Relaxed point defects in MgCd2ZnTe4 (I-4)

Each is one defect in a periodic cell, named by the atoms that it adds and removes. Nearby atoms may have rearranged, and its site needn't be the most stable one. Unless it was free, the lattice is the bulk crystal's, which may come from another functional.

P in place of one Te atom (Cd12Mg6PTe23Zn6, charge +1), relaxed in r2SCAN+rVV10:
48
Lattice="3.1933 -9.5798 -6.3829 3.1933 9.5798 -6.3829 9.5798 -3.1933 6.3829" pbc="T T T"
Cd 5.94 -2.891 -10.042
Zn 9.539 -0.094 -9.443
Te 4.733 4.877 -8.077
Te 11.061 -1.632 -7.961
Te 8.066 1.553 -8.035
Te 4.712 -1.575 -7.943
Cd 6.41 0.043 -6.398
Cd 12.778 -0.031 -6.394
Mg 3.242 3.306 -6.39
Cd 6.39 -6.524 -6.26
Mg 9.674 -3.311 -6.26
Te 4.9 -4.667 -4.762
Te 7.898 -1.732 -4.781
Te 4.815 1.687 -4.789
Te 11.258 1.745 -4.759
Te 7.994 4.735 -4.819
Te 4.869 8.069 -4.762
Te 14.321 -1.711 -4.724
Te 7.876 -8.186 -4.575
Te 11.328 -4.683 -4.566
Cd 9.947 -0.351 -3.552
Zn 6.714 2.911 -3.514
Cd 3.221 -6.366 -3.254
Cd 9.574 -6.411 -3.184
Cd 3.195 -0.003 -3.182
Zn 6.387 -3.189 -3.145
Zn 12.849 -3.164 -3.075
Te 7.915 -4.714 -1.655
Te 1.504 1.688 -1.678
Te 11.269 -8.067 -1.634
Te 4.941 -1.585 -1.644
Te 11.223 4.734 -1.642
Te 11.323 -1.65 -1.546
Te 5.397 4.145 -1.351
P 7.204 2.291 -1.349
Cd 9.269 3.247 -0.202
Mg 6.406 -6.373 -0.063
Cd 3.232 -3.173 -0.066
Mg 6.339 0.252 -0.08
Mg 12.723 -6.423 0.034
Cd 9.522 -3.167 0.044
Te 10.925 1.506 1.456
Te 11.098 -4.861 1.646
Te 7.978 -1.383 1.556
Zn 9.582 -6.338 3.226
Cd 6.426 -3.134 3.151
Zn 9.544 0.002 3.166
Mg 9.584 -3.172 6.34

P in place of one Te atom (Cd32Mg16PTe63Zn16, charge -1), relaxed in r2SCAN+rVV10:
128
Lattice="0 -12.773 -12.7658 -12.773 0 -12.7658 12.773 0 -12.7658" pbc="T T T"
Cd 0.006 -9.584 -35.082
Te 1.7 -11.243 -33.544
Cd 6.364 -12.753 -31.881
Mg -3.166 -9.6 -31.894
Mg 3.202 -9.578 -31.887
Cd 0.027 -6.422 -31.871
Te -1.499 -11.052 -30.232
Te 4.805 -11.103 -30.23
Te 1.533 -8.132 -30.225
Cd -3.156 -12.768 -28.723
Cd 9.567 -12.768 -28.711
Zn -6.376 -9.582 -28.724
Zn 6.344 -9.576 -28.726
Cd -3.165 -6.411 -28.686
Cd 3.201 -6.425 -28.715
Cd 2.978 -12.567 -28.517
Zn 0.196 -9.781 -28.531
Te -4.876 -11.111 -27.177
P 1.447 -11.133 -27.152
Te 7.872 -11.109 -27.178
Te -1.448 -8.086 -27.197
Te 1.497 -4.737 -27.182
Te 4.855 -8.085 -27.142
Mg 0.128 -12.62 -25.687
Cd 2.976 -9.761 -25.736
Mg -6.375 -12.768 -25.54
Cd -9.574 -9.576 -25.524
Cd -3.154 -9.572 -25.527
Cd 9.573 -9.583 -25.529
Mg 0 -6.416 -25.535
Mg 6.366 -6.411 -25.545
Cd 3.19 -3.202 -25.529
Te -8.034 -11.277 -23.888
Te -1.621 -11.301 -23.919
Te 11.125 -11.273 -23.889
Te 4.69 -11.243 -23.944
Te -4.731 -7.886 -23.894
Te 1.686 -7.915 -23.933
Te 8.036 -7.885 -23.885
Te -1.648 -4.89 -23.895
Te 4.735 -4.893 -23.888
Te 1.653 -1.498 -23.888
Zn -3.174 -12.76 -22.362
Zn 3.197 -12.768 -22.387
Cd 0.006 -9.571 -22.376
Cd 6.357 -9.603 -22.363
Zn 3.176 -6.41 -22.365
Zn -9.582 -12.77 -22.337
Zn 9.578 -12.772 -22.342
Cd -6.381 -9.575 -22.327
Zn -3.192 -6.386 -22.347
Cd -0.003 -3.196 -22.326
Cd 6.382 -3.193 -22.33
Te -4.689 -11.248 -20.794
Te 1.699 -11.237 -20.812
Te 8.083 -11.229 -20.797
Te -8.088 -7.918 -20.793
Te -1.691 -7.924 -20.803
Te 4.69 -7.92 -20.799
Te 11.079 -7.92 -20.784
Te -4.69 -4.851 -20.798
Te 1.705 -4.855 -20.796
Te 8.084 -4.855 -20.792
Te -1.693 -1.526 -20.791
Te 4.69 -1.531 -20.79
Cd 0.007 -12.764 -19.155
Mg -3.197 -9.575 -19.159
Mg 3.19 -9.583 -19.165
Mg -3.191 -3.19 -19.155
Cd -6.387 -6.386 -19.141
Cd -0.003 -6.38 -19.146
Cd 6.384 -6.392 -19.139
Mg 3.178 -3.175 -19.135
Cd -6.381 -0.003 -19.149
Cd -0.002 -0.005 -19.1
Te -1.544 -11.077 -17.508
Te 4.847 -11.074 -17.509
Te -4.852 -8.089 -17.501
Te 1.546 -8.081 -17.508
Te 7.938 -8.083 -17.504
Te -7.933 -4.692 -17.501
Te -1.538 -4.682 -17.5
Te 4.846 -4.686 -17.507
Te 11.234 -4.698 -17.504
Te -4.839 -1.693 -17.502
Te 1.575 -1.664 -17.471
Te 7.927 -1.698 -17.508
Zn 0 -9.578 -15.965
Cd -3.198 -6.383 -15.954
Zn -12.772 -3.199 -15.959
Zn -6.384 -3.195 -15.962
Zn 0.007 -3.158 -15.966
Cd -9.578 0 -15.953
Cd 3.189 -6.373 -15.944
Zn 6.362 -3.166 -15.943
Te 4.846 -1.606 -14.454
Te 1.497 -11.112 -14.41
Te -1.495 -8.046 -14.412
Te 4.893 -8.044 -14.414
Te -4.893 -4.728 -14.402
Te 1.497 -4.713 -14.408
Te 7.881 -4.721 -14.42
Te -7.882 -1.659 -14.41
Te 11.275 -1.658 -14.413
Te -1.469 -1.637 -14.392
Mg 0.006 -6.379 -12.775
Mg 6.391 -6.378 -12.77
Cd -3.174 -3.178 -12.769
Cd 9.573 -3.193 -12.757
Cd 3.205 -3.148 -12.768
Mg 6.351 0 -12.776
Te 1.626 -1.462 -11.158
Te 1.65 -7.885 -11.121
Te -1.65 -4.891 -11.121
Te 4.729 -4.88 -11.131
Te -4.733 -1.498 -11.121
Te 8.031 -1.485 -11.13
Zn -3.191 -6.391 -9.575
Zn 3.194 -6.38 -9.578
Cd 0.014 -3.173 -9.587
Cd 6.384 -3.188 -9.57
Te 1.686 -4.857 -8.026
Te -1.697 -1.533 -8.031
Te 4.682 -1.525 -8.039
Mg -3.189 -3.195 -6.384
Mg 3.197 -3.196 -6.394
Te 1.541 -1.696 -4.744
Mg -0.001 -0.003 -0.004
